Relaxed structures from a DFT study of interstitial H next to interstitial H in AlN (P63mc)

They can include metastable forms, forms that only their symmetry keeps from distorting, and reference structures, such as a clean host or a free molecule. Many lattices were held, and may come from another functional. Learned potentials proposed many of the starting structures, and made any amorphous part.

A supercell with the defect (36 Al, 2 H and 36 N atoms), relaxed in r2SCAN:
74
Lattice="-7.7678 -2.6908 -4.9789 7.7678 2.6908 -4.9789 4.6607 -8.0725 4.9789" pbc="T T T"
N -1.549 -0.892 -8.057
N 1.554 -0.898 -8.06
Al 0.002 -1.796 -7.472
N -1.55 -4.487 -5.559
N 1.552 -4.488 -5.566
N 4.665 -4.487 -5.57
N -3.106 -1.792 -5.558
N -0.01 -1.801 -5.573
N 3.108 -1.83 -5.597
N 4.692 0.916 -5.597
Al 1.554 -6.278 -4.978
Al 4.657 -6.276 -4.978
Al -3.103 -3.589 -4.976
Al 0.001 -3.591 -4.975
Al 3.108 -3.597 -4.983
Al -1.552 -0.892 -4.978
Al 1.534 -0.91 -4.987
Al 4.682 -0.908 -4.987
Al 6.221 1.8 -4.981
H 3.107 0 -4.659
H 3.109 0 -3.923
N -4.661 -6.287 -3.086
N -1.556 -6.278 -3.077
N 1.552 -6.277 -3.079
N 4.654 -6.275 -3.086
N 7.766 -6.278 -3.081
N -3.106 -3.588 -3.08
N -0.001 -3.589 -3.076
N 3.107 -3.593 -3.079
N 6.215 -3.59 -3.076
N -1.549 -0.893 -3.086
N 1.536 -0.908 -3.057
N 4.681 -0.907 -3.056
N 7.772 -0.9 -3.076
Al -3.109 -7.174 -2.489
Al -0.001 -7.162 -2.477
Al 3.106 -7.171 -2.49
Al 6.206 -7.172 -2.5
Al -4.66 -4.494 -2.5
Al -1.555 -4.485 -2.491
Al 1.552 -4.485 -2.489
Al 4.662 -4.487 -2.489
Al 7.768 -4.486 -2.492
Al -3.102 -1.79 -2.5
Al -0.011 -1.8 -2.477
Al 3.108 -1.814 -2.469
Al 6.227 -1.801 -2.476
Al 9.324 -1.796 -2.487
Al 4.678 0.908 -2.468
N -1.556 -9.866 -0.58
N 0 -7.171 -0.581
N 3.1 -7.173 -0.591
N 6.182 -7.158 -0.617
N -1.543 -4.491 -0.591
N 1.554 -4.485 -0.591
N 4.659 -4.48 -0.59
N 7.767 -4.474 -0.592
N 10.876 -4.48 -0.591
N 0.002 -1.797 -0.58
N 3.109 -1.796 -0.58
Al -0.001 -8.966 0.002
Al -1.554 -6.28 0.004
Al 1.552 -6.276 0.004
Al 4.652 -6.273 -0.005
Al 7.767 -6.255 -0.008
Al 0.004 -3.59 0.004
Al 3.106 -3.592 0.001
Al 6.212 -3.587 0.004
Al 1.553 -0.899 0.002
N 1.553 -6.279 1.902
N 4.655 -6.276 1.899
N 7.767 -6.256 1.923
Al 3.104 -7.176 2.489
Al 6.196 -7.166 2.51

A supercell with the defect (36 Al, 2 H and 36 N atoms), relaxed in HSE06:
74
Lattice="-7.7678 -2.6908 -4.9789 7.7678 2.6908 -4.9789 4.6607 -8.0725 4.9789" pbc="T T T"
N -1.549 -0.892 -8.057
N 1.554 -0.898 -8.059
Al 0.002 -1.796 -7.473
N -1.55 -4.487 -5.559
N 1.552 -4.488 -5.566
N 4.665 -4.487 -5.569
N -3.107 -1.792 -5.559
N -0.011 -1.802 -5.573
N 3.108 -1.828 -5.595
N 4.69 0.915 -5.595
Al 1.554 -6.277 -4.978
Al 4.657 -6.276 -4.978
Al -3.104 -3.589 -4.977
Al 0.001 -3.591 -4.975
Al 3.108 -3.596 -4.983
Al -1.553 -0.893 -4.978
Al 1.531 -0.911 -4.988
Al 4.684 -0.909 -4.987
Al 6.22 1.8 -4.981
H 3.107 0 -4.658
H 3.108 0 -3.918
N -4.661 -6.286 -3.086
N -1.555 -6.278 -3.076
N 1.552 -6.277 -3.078
N 4.654 -6.275 -3.086
N 7.766 -6.278 -3.08
N -3.106 -3.588 -3.08
N -0.001 -3.589 -3.076
N 3.108 -3.593 -3.079
N 6.215 -3.59 -3.076
N -1.55 -0.893 -3.085
N 1.535 -0.908 -3.057
N 4.681 -0.908 -3.057
N 7.772 -0.9 -3.076
Al -3.109 -7.174 -2.49
Al -0.001 -7.162 -2.477
Al 3.106 -7.171 -2.49
Al 6.206 -7.173 -2.5
Al -4.66 -4.493 -2.499
Al -1.554 -4.486 -2.492
Al 1.553 -4.485 -2.489
Al 4.662 -4.487 -2.489
Al 7.768 -4.485 -2.493
Al -3.103 -1.79 -2.499
Al -0.012 -1.8 -2.477
Al 3.108 -1.814 -2.47
Al 6.227 -1.802 -2.476
Al 9.324 -1.796 -2.487
Al 4.678 0.908 -2.47
N -1.556 -9.866 -0.581
N 0 -7.172 -0.58
N 3.1 -7.174 -0.591
N 6.184 -7.159 -0.616
N -1.541 -4.491 -0.592
N 1.555 -4.485 -0.59
N 4.659 -4.48 -0.59
N 7.767 -4.473 -0.593
N 10.876 -4.48 -0.59
N 0.001 -1.797 -0.58
N 3.108 -1.796 -0.58
Al -0.001 -8.966 0.001
Al -1.553 -6.281 0.004
Al 1.553 -6.276 0.003
Al 4.652 -6.273 -0.005
Al 7.767 -6.253 -0.008
Al 0.005 -3.59 0.004
Al 3.107 -3.592 0.001
Al 6.212 -3.587 0.004
Al 1.553 -0.898 0.002
N 1.553 -6.279 1.902
N 4.655 -6.275 1.899
N 7.767 -6.256 1.922
Al 3.104 -7.176 2.489
Al 6.196 -7.166 2.508

A supercell with the defect (36 Al, 2 H and 36 N atoms), relaxed in PBEsol:
74
Lattice="-7.7678 -2.6908 -4.9789 7.7678 2.6908 -4.9789 4.6607 -8.0725 4.9789" pbc="T T T"
N -1.549 -0.892 -8.057
N 1.554 -0.898 -8.059
Al 0.002 -1.796 -7.474
N -1.55 -4.487 -5.558
N 1.552 -4.488 -5.566
N 4.665 -4.487 -5.57
N -3.107 -1.792 -5.559
N -0.011 -1.802 -5.574
N 3.109 -1.828 -5.595
N 4.69 0.915 -5.595
Al 1.554 -6.278 -4.979
Al 4.658 -6.276 -4.979
Al -3.103 -3.589 -4.978
Al 0.001 -3.591 -4.975
Al 3.108 -3.597 -4.983
Al -1.552 -0.892 -4.979
Al 1.533 -0.91 -4.988
Al 4.683 -0.908 -4.988
Al 6.221 1.8 -4.981
H 3.107 -0.001 -4.665
H 3.108 0 -3.899
N -4.661 -6.286 -3.086
N -1.556 -6.278 -3.076
N 1.552 -6.277 -3.079
N 4.654 -6.275 -3.087
N 7.766 -6.278 -3.08
N -3.106 -3.588 -3.08
N -0.001 -3.589 -3.076
N 3.108 -3.594 -3.079
N 6.214 -3.589 -3.076
N -1.549 -0.893 -3.086
N 1.536 -0.908 -3.056
N 4.681 -0.907 -3.056
N 7.772 -0.9 -3.076
Al -3.109 -7.174 -2.49
Al -0.001 -7.161 -2.477
Al 3.106 -7.171 -2.491
Al 6.206 -7.173 -2.501
Al -4.66 -4.493 -2.5
Al -1.555 -4.486 -2.492
Al 1.553 -4.486 -2.49
Al 4.662 -4.487 -2.49
Al 7.767 -4.486 -2.493
Al -3.103 -1.79 -2.501
Al -0.013 -1.8 -2.477
Al 3.108 -1.814 -2.471
Al 6.227 -1.802 -2.476
Al 9.324 -1.795 -2.487
Al 4.677 0.907 -2.47
N -1.556 -9.866 -0.58
N 0 -7.172 -0.58
N 3.1 -7.173 -0.591
N 6.183 -7.159 -0.616
N -1.541 -4.491 -0.592
N 1.555 -4.485 -0.591
N 4.659 -4.48 -0.59
N 7.767 -4.473 -0.593
N 10.876 -4.481 -0.59
N 0.002 -1.797 -0.579
N 3.109 -1.796 -0.58
Al -0.001 -8.966 0.001
Al -1.554 -6.28 0.004
Al 1.553 -6.276 0.003
Al 4.652 -6.273 -0.005
Al 7.767 -6.254 -0.009
Al 0.005 -3.59 0.004
Al 3.107 -3.592 0
Al 6.212 -3.587 0.003
Al 1.554 -0.898 0.001
N 1.553 -6.279 1.902
N 4.654 -6.275 1.899
N 7.767 -6.256 1.923
Al 3.104 -7.176 2.488
Al 6.196 -7.166 2.507

A supercell with the defect (36 Al, 2 H and 36 N atoms), relaxed in RPBE:
74
Lattice="-7.7678 -2.6908 -4.9789 7.7678 2.6908 -4.9789 4.6607 -8.0725 4.9789" pbc="T T T"
N -1.549 -0.892 -8.057
N 1.554 -0.898 -8.059
Al 0.002 -1.796 -7.474
N -1.55 -4.487 -5.558
N 1.553 -4.487 -5.566
N 4.665 -4.487 -5.569
N -3.107 -1.792 -5.559
N -0.012 -1.802 -5.574
N 3.108 -1.829 -5.595
N 4.69 0.915 -5.595
Al 1.555 -6.277 -4.979
Al 4.658 -6.276 -4.98
Al -3.103 -3.589 -4.978
Al 0.001 -3.591 -4.975
Al 3.109 -3.597 -4.983
Al -1.553 -0.893 -4.98
Al 1.531 -0.911 -4.989
Al 4.685 -0.909 -4.989
Al 6.221 1.8 -4.981
H 3.107 0 -4.653
H 3.108 0 -3.907
N -4.661 -6.286 -3.086
N -1.556 -6.278 -3.076
N 1.552 -6.276 -3.079
N 4.654 -6.275 -3.086
N 7.766 -6.278 -3.08
N -3.106 -3.588 -3.08
N -0.001 -3.589 -3.076
N 3.108 -3.593 -3.079
N 6.214 -3.59 -3.076
N -1.55 -0.893 -3.086
N 1.533 -0.91 -3.056
N 4.684 -0.909 -3.056
N 7.773 -0.901 -3.076
Al -3.109 -7.174 -2.49
Al -0.001 -7.16 -2.476
Al 3.106 -7.171 -2.491
Al 6.206 -7.173 -2.501
Al -4.66 -4.493 -2.501
Al -1.555 -4.486 -2.493
Al 1.553 -4.485 -2.49
Al 4.662 -4.487 -2.49
Al 7.768 -4.486 -2.494
Al -3.103 -1.79 -2.501
Al -0.014 -1.801 -2.476
Al 3.108 -1.813 -2.472
Al 6.228 -1.803 -2.475
Al 9.325 -1.796 -2.487
Al 4.677 0.907 -2.471
N -1.556 -9.866 -0.581
N 0 -7.171 -0.579
N 3.1 -7.173 -0.591
N 6.183 -7.159 -0.616
N -1.54 -4.492 -0.592
N 1.555 -4.485 -0.591
N 4.659 -4.48 -0.59
N 7.767 -4.472 -0.593
N 10.876 -4.48 -0.59
N 0.001 -1.798 -0.578
N 3.109 -1.796 -0.58
Al -0.001 -8.966 0
Al -1.554 -6.281 0.004
Al 1.553 -6.276 0.003
Al 4.651 -6.273 -0.005
Al 7.767 -6.253 -0.009
Al 0.005 -3.59 0.004
Al 3.107 -3.591 0
Al 6.212 -3.587 0.003
Al 1.554 -0.898 0.001
N 1.553 -6.279 1.902
N 4.655 -6.276 1.899
N 7.767 -6.253 1.924
Al 3.104 -7.176 2.488
Al 6.196 -7.166 2.506
